Relaxed structures from a DFT study of Se on N's site at the perfect basal screw dislocation in GaN (P63mc)

They can include metastable forms and reference structures, such as a clean host or a free molecule. Learned potentials proposed many of the starting structures, and made any amorphous part.

The defect in the dipole's cell (Ga288N287Se, charge +1), relaxed in r2SCAN:
576
Lattice="16.6421 -15.5336 1.5917 16.5744 15.5336 -1.592 0 0 12.7345" pbc="T T T"
N 23.26 7.48 -0.661
Ga 10.367 8.074 -0.63
Ga 23.242 5.55 -0.539
N 12.207 7.446 -0.476
Ga 21.418 8.111 -0.503
N 21.433 10.057 -0.489
Ga 12.213 10.658 -0.494
N 21.415 4.886 -0.384
Ga 12.219 5.496 -0.417
N 17.738 7.459 -0.401
Ga 15.897 8.09 -0.397
N 15.903 10.039 -0.404
Ga 17.741 10.681 -0.396
N 15.901 4.864 -0.309
Ga 17.733 5.511 -0.314
N 17.74 12.63 -0.324
Ga 15.904 13.261 -0.303
N 12.202 2.263 -0.182
Ga 21.328 2.939 -0.185
N 17.713 2.274 -0.121
Ga 15.881 2.915 -0.138
N 15.923 -0.317 0.141
Ga 17.749 0.327 0.119
N 21.435 -0.319 0.213
Ga 12.238 0.319 0.183
N 3.866 2.274 0.204
Ga 29.806 2.916 0.216
N 17.765 -2.903 0.325
Ga 15.926 -2.266 0.301
Ga 23.24 0.334 0.298
N 12.244 -2.915 0.392
Ga 21.453 -2.275 0.419
N 10.428 -0.322 0.38
N 25.991 2.249 0.433
Ga 10.412 -2.264 0.535
Ga 23.305 -4.854 0.65
N 23.293 -2.894 0.621
Ga 7.611 2.901 0.557
N 7.613 4.851 0.607
N 10.403 -5.498 0.657
Ga 26.037 5.533 0.674
N 27.015 -5.507 0.932
Ga 6.7 -4.841 0.945
N 9.429 7.439 0.946
Ga 24.197 8.114 0.908
N 6.692 -2.889 0.968
Ga 27.025 -2.282 1.042
N 24.214 4.872 1.015
Ga 9.443 5.485 0.962
Ga 24.206 2.923 1.112
N 20.498 7.469 1.105
Ga 13.136 8.082 1.122
N 13.141 10.031 1.103
Ga 20.504 10.687 1.12
N 28.856 -2.925 1.191
Ga 4.856 -2.267 1.176
N 27.04 -0.331 1.173
N 9.392 2.248 1.243
N 13.146 4.858 1.199
Ga 20.486 5.525 1.211
N 14.976 7.452 1.194
Ga 18.656 8.1 1.185
N 18.665 10.048 1.188
Ga 14.979 10.671 1.188
Ga 6.647 0.351 1.317
N 18.657 4.873 1.285
Ga 14.979 5.502 1.269
N 14.979 12.621 1.271
Ga 18.664 13.268 1.276
N 4.84 -0.318 1.389
N 32.544 -0.322 1.446
Ga 28.854 0.314 1.391
N 20.44 2.273 1.429
Ga 13.131 2.911 1.401
Ga 1.158 0.327 1.475
N 14.963 2.27 1.468
Ga 18.62 2.924 1.456
N 15.037 -13.271 1.727
Ga 18.689 -12.612 1.746
N 18.676 -0.318 1.737
Ga 14.995 0.322 1.715
N 13.172 -0.321 1.79
Ga 20.496 0.333 1.758
N 28.819 2.266 1.77
Ga 4.8 2.925 1.835
N 18.701 -10.662 1.908
Ga 15.03 -10.023 1.921
N 15.006 -2.907 1.908
Ga 18.685 -2.269 1.91
N 13.192 -10.67 1.989
Ga 20.538 -10.022 1.995
N 15.011 -8.076 1.993
Ga 18.696 -7.438 2.006
N 18.696 -5.488 1.998
Ga 15.01 -4.854 1.994
N 20.525 -2.903 2.011
Ga 13.168 -2.269 1.957
N 24.287 -0.31 2.012
Ga 9.445 0.321 1.963
N 6.594 2.243 2.022
Ga 26.996 2.92 2
N 20.534 -8.073 2.091
Ga 13.174 -7.433 2.066
N 13.171 -5.49 2.079
Ga 20.535 -4.857 2.069
N 9.458 -8.065 2.249
N 9.464 -2.901 2.168
Ga 24.244 -2.263 2.22
N 27.001 4.863 2.201
Ga 6.664 5.485 2.187
Ga 24.235 -7.454 2.295
N 24.241 -5.496 2.26
Ga 9.473 -4.848 2.263
N 7.633 -5.475 2.52
Ga 26.079 -4.865 2.506
Ga 7.641 -2.252 2.55
N 23.265 7.454 2.516
Ga 10.366 8.074 2.549
N 26.069 -2.91 2.588
N 10.387 4.849 2.594
Ga 23.262 5.504 2.619
N 12.207 7.446 2.705
Ga 21.427 8.102 2.682
N 21.436 10.051 2.696
Ga 12.213 10.661 2.687
N 3.926 -2.897 2.769
Ga 29.786 -2.279 2.808
N 7.687 -0.309 2.76
Ga 26.054 0.315 2.768
N 23.193 2.248 2.795
Ga 10.376 2.906 2.833
N 21.426 4.879 2.795
Ga 12.218 5.496 2.766
N 17.737 7.459 2.783
Ga 15.897 8.09 2.786
N 15.903 10.039 2.778
Ga 17.741 10.68 2.788
N 15.901 4.864 2.875
Ga 17.734 5.511 2.871
N 17.741 12.63 2.859
Ga 15.904 13.262 2.877
N 2.084 -0.316 3.042
N 29.793 -0.326 2.964
Ga 3.908 0.34 3.029
N 12.2 2.263 3.002
Ga 15.881 2.915 3.047
Ga 21.391 2.929 2.967
Ga 31.62 0.318 3.052
N 17.712 2.273 3.065
N 17.776 -13.261 3.319
Ga 15.954 -12.617 3.33
N 15.922 -0.318 3.325
Ga 17.747 0.326 3.304
N 21.444 -0.321 3.393
Ga 12.238 0.319 3.367
N 3.871 2.274 3.389
Ga 29.77 2.916 3.364
N 15.948 -10.668 3.497
Ga 17.783 -10.023 3.507
N 17.764 -2.904 3.509
Ga 15.925 -2.267 3.485
Ga 23.25 0.345 3.462
N 25.988 2.24 3.529
N 21.465 -10.658 3.587
Ga 12.262 -10.022 3.606
N 17.773 -8.074 3.591
Ga 15.936 -7.438 3.584
N 15.933 -5.49 3.587
Ga 17.771 -4.853 3.581
N 12.245 -2.912 3.576
Ga 21.457 -2.276 3.6
N 10.428 -0.321 3.564
N 12.241 -8.076 3.661
Ga 21.465 -7.446 3.697
N 21.468 -5.492 3.676
Ga 12.245 -4.855 3.676
Ga 10.412 -2.263 3.719
Ga 7.61 2.903 3.742
Ga 10.403 -7.432 3.823
N 10.405 -5.487 3.844
Ga 23.306 -4.856 3.829
N 23.296 -2.897 3.8
N 7.613 4.853 3.791
Ga 26.05 5.509 3.829
N 23.301 -8.094 3.865
N 27.015 -5.507 4.108
Ga 6.699 -4.835 4.133
Ga 9.443 5.486 4.146
N 9.431 7.44 4.129
Ga 24.2 8.099 4.084
N 6.691 -2.885 4.154
Ga 27.025 -2.28 4.212
N 24.224 4.856 4.194
N 27.046 -0.33 4.343
Ga 24.214 2.906 4.26
N 20.499 7.463 4.286
Ga 13.135 8.079 4.303
N 13.143 10.028 4.282
Ga 20.504 10.685 4.303
N 28.857 -2.923 4.372
Ga 4.855 -2.266 4.362
N 9.392 2.249 4.427
N 13.144 4.858 4.382
Ga 20.495 5.516 4.388
N 14.975 7.451 4.377
Ga 18.659 8.098 4.367
N 18.665 10.046 4.372
Ga 14.98 10.67 4.37
Ga 6.646 0.352 4.502
N 18.662 4.871 4.467
Ga 14.977 5.501 4.452
N 14.984 12.621 4.453
Ga 18.662 13.268 4.46
N 4.84 -0.316 4.575
N 32.547 -0.322 4.625
Ga 28.861 0.309 4.566
N 14.959 2.27 4.649
N 20.466 2.273 4.591
Ga 13.128 2.912 4.584
Ga 18.638 2.921 4.63
Ga 1.16 0.327 4.657
N 15.02 -13.266 4.898
Ga 18.696 -12.611 4.93
N 18.682 -0.318 4.919
Ga 14.994 0.322 4.899
Ga 20.502 0.335 4.935
N 28.831 2.26 4.936
N 13.172 -0.321 4.975
Ga 4.799 2.926 5.021
N 18.704 -10.661 5.091
Ga 15.027 -10.025 5.101
N 15.006 -2.907 5.092
Ga 13.169 -2.267 5.141
Ga 18.687 -2.269 5.092
Ga 9.444 0.322 5.147
Ga 27.008 2.917 5.057
N 13.191 -10.672 5.167
Ga 20.54 -10.022 5.178
N 15.011 -8.077 5.175
Ga 13.174 -7.438 5.245
Ga 18.697 -7.439 5.189
N 18.696 -5.489 5.181
Ga 15.01 -4.854 5.178
N 20.525 -2.906 5.19
N 24.294 -0.318 5.191
N 6.593 2.244 5.207
N 20.535 -8.074 5.274
N 13.172 -5.494 5.261
Ga 20.535 -4.86 5.251
N 9.463 -8.079 5.427
N 24.24 -5.506 5.44
Ga 9.471 -4.845 5.448
N 9.462 -2.899 5.353
Ga 24.245 -2.271 5.398
N 27.009 4.856 5.367
Ga 6.664 5.486 5.373
Ga 24.234 -7.461 5.476
N 7.634 -5.485 5.701
Ga 26.077 -4.879 5.681
Ga 7.64 -2.249 5.735
N 23.266 7.447 5.695
Ga 10.365 8.076 5.734
N 26.067 -2.928 5.754
N 10.387 4.85 5.779
Ga 23.265 5.497 5.791
N 7.687 -0.307 5.944
Ga 26.061 0.313 5.92
Ga 12.217 5.497 5.95
N 12.206 7.448 5.889
Ga 21.428 8.098 5.862
N 21.436 10.048 5.878
Ga 12.221 10.648 5.871
N 3.924 -2.899 5.952
Ga 29.792 -2.283 5.986
N 23.199 2.239 5.982
Ga 10.375 2.907 6.017
N 21.429 4.874 5.978
Ga 17.733 5.509 6.049
N 17.737 7.458 5.965
Ga 15.897 8.089 5.969
N 15.902 10.039 5.962
Ga 17.74 10.68 5.971
N 17.738 12.631 6.043
N 29.801 -0.33 6.141
Ga 21.393 2.924 6.143
N 15.901 4.863 6.056
Ga 15.901 13.262 6.063
N 2.08 -0.315 6.228
Ga 3.905 0.341 6.214
Ga 31.628 0.315 6.231
N 12.2 2.263 6.186
N 17.709 2.271 6.234
Ga 15.88 2.914 6.224
N 17.776 -13.261 6.497
Ga 15.955 -12.616 6.498
N 15.923 -0.318 6.507
Ga 17.75 0.325 6.484
Ga 29.81 2.916 6.512
N 21.445 -0.328 6.574
Ga 12.238 0.319 6.551
Ga 23.248 0.334 6.631
N 26.011 2.25 6.623
N 3.865 2.275 6.574
N 15.948 -10.668 6.676
Ga 17.784 -10.023 6.689
N 17.766 -2.904 6.692
Ga 15.927 -2.267 6.668
N 10.428 -0.321 6.748
N 21.465 -10.657 6.773
Ga 12.266 -10.022 6.782
N 12.243 -8.076 6.844
N 17.774 -8.075 6.774
Ga 15.936 -7.438 6.766
N 15.934 -5.49 6.771
Ga 17.772 -4.854 6.765
N 12.245 -2.913 6.759
Ga 21.453 -2.282 6.78
Ga 21.463 -7.45 6.881
N 21.463 -5.497 6.86
Ga 12.246 -4.856 6.858
Ga 10.412 -2.263 6.904
Ga 7.61 2.903 6.926
Ga 10.404 -7.433 6.999
N 10.406 -5.488 7.025
Ga 23.302 -4.873 7.007
N 23.288 -2.919 6.969
N 7.613 4.853 6.975
Ga 26.046 5.53 6.988
N 23.302 -8.092 7.051
N 27.014 -5.5 7.295
Ga 6.699 -4.838 7.313
N 6.691 -2.887 7.336
Ga 9.443 5.487 7.33
N 9.43 7.442 7.313
Ga 24.196 8.102 7.261
Ga 27.04 -2.339 7.361
Ga 24.221 2.918 7.432
N 24.227 4.861 7.379
Ga 4.855 -2.266 7.544
N 27.072 -0.388 7.467
N 20.498 7.464 7.467
Ga 13.137 8.075 7.489
Ga 18.657 8.098 7.549
N 13.144 10.023 7.47
Ga 20.504 10.684 7.485
N 28.871 -2.938 7.553
N 9.391 2.249 7.611
N 13.145 4.859 7.566
N 18.655 4.871 7.647
Ga 14.979 5.5 7.635
Ga 20.487 5.518 7.564
N 14.977 7.449 7.561
N 18.665 10.046 7.555
Ga 14.98 10.67 7.555
N 14.978 12.622 7.638
Ga 18.661 13.268 7.643
Ga 28.872 0.296 7.74
Ga 6.646 0.352 7.685
N 4.839 -0.317 7.757
N 32.538 -0.32 7.816
Ga 1.153 0.327 7.844
N 14.963 2.27 7.832
N 20.435 2.263 7.751
Ga 13.13 2.912 7.768
Ga 18.618 2.921 7.803
Ga 27.156 3.001 7.992
N 15.041 -13.27 8.072
Ga 18.687 -12.613 8.116
N 18.68 -0.32 8.102
Ga 14.996 0.322 8.082
Ga 20.502 0.327 8.117
N 28.889 2.249 8.091
N 13.173 -0.321 8.158
Ga 4.798 2.926 8.205
N 13.196 -10.673 8.344
N 18.7 -10.662 8.276
Ga 15.032 -10.024 8.281
N 15.007 -2.907 8.276
Ga 13.169 -2.269 8.325
Ga 18.687 -2.271 8.276
Ga 9.444 0.322 8.33
Ga 20.537 -10.024 8.363
N 15.013 -8.077 8.358
Ga 13.176 -7.433 8.425
Ga 18.696 -7.439 8.374
N 13.173 -5.491 8.443
N 18.696 -5.489 8.366
Ga 15.011 -4.854 8.361
Ga 20.536 -4.86 8.436
N 20.528 -2.906 8.376
N 24.256 -0.373 8.374
N 6.592 2.243 8.39
N 20.533 -8.075 8.459
N 9.463 -2.903 8.537
N 27.028 4.877 8.51
N 9.461 -8.068 8.603
N 24.24 -5.495 8.63
Ga 9.472 -4.85 8.632
Ga 24.208 -2.322 8.578
Ga 6.664 5.486 8.556
Ga 24.235 -7.455 8.663
N 7.633 -5.483 8.883
Ga 26.08 -4.871 8.874
N 26.073 -2.899 8.948
Ga 7.641 -2.252 8.918
N 23.262 7.456 8.875
Ga 10.365 8.076 8.919
Ga 26.07 -0.051 9.049
N 10.387 4.85 8.962
Ga 23.247 5.513 8.966
Ga 21.423 8.102 9.044
N 3.924 -2.899 9.135
N 7.687 -0.309 9.127
Ga 12.218 5.497 9.134
N 12.206 7.448 9.074
N 17.738 7.458 9.148
N 15.902 10.039 9.146
N 21.434 10.051 9.062
Ga 12.222 10.643 9.058
Ga 29.785 -2.285 9.177
N 23.121 2.242 9.176
Ga 10.376 2.907 9.2
N 15.901 4.863 9.241
N 21.412 4.875 9.156
Ga 17.733 5.509 9.234
Ga 15.897 8.089 9.153
Ga 17.74 10.68 9.155
N 17.738 12.631 9.226
Ga 15.901 13.262 9.247
N 29.778 -0.326 9.337
Ga 21.322 2.923 9.305
N 2.08 -0.316 9.41
Ga 3.905 0.34 9.397
Ga 31.611 0.32 9.423
N 12.202 2.263 9.369
N 17.714 2.273 9.423
Ga 15.882 2.914 9.41
N 17.763 -13.26 9.686
Ga 15.936 -12.619 9.695
N 15.924 -0.317 9.691
Ga 12.238 0.319 9.734
Ga 17.75 0.326 9.668
Ga 29.747 2.92 9.748
N 21.442 -0.325 9.761
Ga 23.252 0.341 9.828
N 3.864 2.275 9.756
N 15.941 -10.67 9.864
Ga 17.78 -10.025 9.874
Ga 17.771 -4.854 9.949
N 12.244 -2.915 9.942
N 17.766 -2.904 9.876
Ga 15.927 -2.266 9.852
N 10.428 -0.322 9.931
Se 25.953 2.228 9.887
N 21.464 -10.658 9.956
Ga 12.284 -10.001 9.962
N 12.249 -8.065 10.027
N 17.772 -8.076 9.959
Ga 15.935 -7.439 9.951
N 15.933 -5.491 9.955
N 21.465 -5.494 10.045
Ga 12.244 -4.859 10.042
Ga 21.451 -2.277 9.972
Ga 21.463 -7.448 10.066
Ga 10.412 -2.264 10.087
Ga 7.611 2.903 10.109
N 23.301 -8.092 10.234
Ga 10.401 -7.446 10.187
N 10.404 -5.498 10.211
Ga 23.302 -4.866 10.206
N 23.29 -2.908 10.18
N 7.613 4.853 10.158
Ga 26.047 5.465 10.19
Ga 24.2 8.09 10.446
N 27.013 -5.5 10.482
Ga 6.7 -4.842 10.498
N 6.691 -2.89 10.52
Ga 9.443 5.487 10.513
N 9.43 7.441 10.497
Ga 27.045 -2.343 10.619
N 24.17 4.905 10.581
N 28.876 -2.945 10.745
Ga 4.856 -2.267 10.727
N 27.046 -0.401 10.735
N 13.146 4.858 10.75
N 14.977 7.45 10.745
N 20.499 7.466 10.653
Ga 13.137 8.077 10.675
Ga 18.657 8.098 10.733
N 13.143 10.025 10.658
N 18.664 10.047 10.738
Ga 14.98 10.669 10.74
Ga 20.503 10.687 10.668
N 9.392 2.249 10.794
Ga 23.847 3.019 10.762
N 18.656 4.872 10.834
Ga 14.979 5.5 10.819
Ga 20.488 5.521 10.753
N 14.982 12.62 10.824
Ga 18.661 13.269 10.826
N 4.84 -0.317 10.94
Ga 28.846 0.301 10.95
Ga 6.647 0.352 10.868
N 32.538 -0.32 10.995
Ga 1.153 0.327 11.026
N 14.963 2.27 11.017
N 20.448 2.278 10.968
Ga 13.131 2.911 10.951
Ga 18.621 2.923 10.998
N 15 -13.263 11.271
Ga 18.687 -12.612 11.299
N 13.173 -0.322 11.341
N 18.679 -0.317 11.286
Ga 14.995 0.322 11.265
Ga 20.501 0.335 11.303
N 28.848 2.262 11.362
Ga 4.798 2.925 11.387
N 13.18 -10.669 11.537
N 18.7 -10.662 11.46
Ga 15.025 -10.028 11.47
Ga 20.537 -10.022 11.547
N 15.011 -8.079 11.543
N 18.695 -5.489 11.55
Ga 15.011 -4.852 11.545
N 15.007 -2.905 11.459
Ga 13.168 -2.27 11.508
Ga 18.685 -2.268 11.461
Ga 9.445 0.322 11.513
N 20.534 -8.074 11.644
Ga 13.177 -7.429 11.612
Ga 18.695 -7.439 11.558
N 13.173 -5.488 11.628
Ga 20.534 -4.858 11.621
N 20.524 -2.904 11.563
N 24.281 -0.304 11.576
N 6.592 2.243 11.573
N 9.463 -2.903 11.72
Ga 6.664 5.486 11.74
N 9.462 -8.112 11.79
Ga 24.234 -7.458 11.848
N 24.238 -5.503 11.816
Ga 9.472 -4.85 11.814
Ga 24.242 -2.265 11.776
Ga 27.121 3.013 11.797
N 27.008 4.916 11.779
N 7.635 -5.492 12.066
Ga 26.075 -4.88 12.066
Ga 7.641 -2.251 12.101
N 10.388 4.849 12.145
N 26.061 -2.928 12.154
N 3.923 -2.897 12.318
N 7.687 -0.309 12.31
Ga 26.047 0.294 12.332
Ga 29.79 -2.283 12.366
N 23.13 2.263 12.416
Ga 10.377 2.906 12.383
N 29.789 -0.33 12.522
N 2.08 -0.315 12.592
Ga 3.906 0.34 12.579
Ga 31.619 0.314 12.607
N 17.764 -13.26 12.867
Ga 15.939 -12.619 12.874
N 15.941 -10.669 13.048
N 21.464 -10.658 13.139
Ga 17.78 -10.024 13.057
N 17.772 -8.075 13.142
Ga 15.935 -7.438 13.135
N 15.932 -5.49 13.138
Ga 17.771 -4.853 13.132
Ga 12.282 -9.998 13.158
N 12.246 -8.063 13.212
Ga 21.465 -7.445 13.249
N 21.467 -5.49 13.228
Ga 12.243 -4.859 13.226
N 23.301 -8.094 13.419
Ga 10.397 -7.447 13.367
